Relaxed crystal structures

NaRu2As2 (I4/mmm), relaxed in rev-vdW-DF2:
{"group": "I4/mmm", "cell": {"a": 4.161, "c": 10.418}, "sites": [["Na", "2a", 0, 0, 0], ["Ru", "4d", 0, 0.5, 0.25], ["As", "4e", 0, 0, 0.3677]]}

NaCu2As2 (I4/mmm), relaxed in r2SCAN+rVV10:
{"group": "I4/mmm", "cell": {"a": 4.096, "c": 10.141}, "sites": [["Na", "2a", 0, 0, 0], ["Cu", "4d", 0, 0.5, 0.25], ["As", "4e", 0, 0, 0.3794]]}

KCu2As2 (I4/mmm), relaxed in rev-vdW-DF2:
{"group": "I4/mmm", "cell": {"a": 4.28, "c": 10.338}, "sites": [["K", "2a", 0, 0, 0], ["Cu", "4d", 0, 0.5, 0.25], ["As", "4e", 0, 0, 0.3737]]}

NaZn2As2 (I4/mmm), relaxed in rev-vdW-DF2:
{"group": "I4/mmm", "cell": {"a": 3.981, "c": 13.114}, "sites": [["Na", "2a", 0, 0, 0], ["Zn", "4d", 0, 0.5, 0.25], ["As", "4e", 0, 0, 0.3716]]}

KGe2As2 (R-3m), relaxed in r2SCAN+rVV10:
{"group": "R-3m", "cell": {"a": 3.84, "c": 30.134}, "sites": [["K", "3a", 0, 0, 0], ["Ge", "6c", 0, 0, 0.4542], ["As", "6c", 0, 0, 0.2515]]}

SnSb2As2 (R-3m), relaxed in rev-vdW-DF2:
{"group": "R-3m", "cell": {"a": 4.129, "c": 25.864}, "sites": [["Sn", "3a", 0, 0, 0], ["Sb", "6c", 0, 0, 0.2032], ["As", "6c", 0, 0, 0.3969]]}

KZn2As2 (I4/mmm), relaxed in rev-vdW-DF2:
{"group": "I4/mmm", "cell": {"a": 3.985, "c": 14.471}, "sites": [["K", "2a", 0, 0, 0], ["Zn", "4d", 0, 0.5, 0.25], ["As", "4e", 0, 0, 0.36]]}
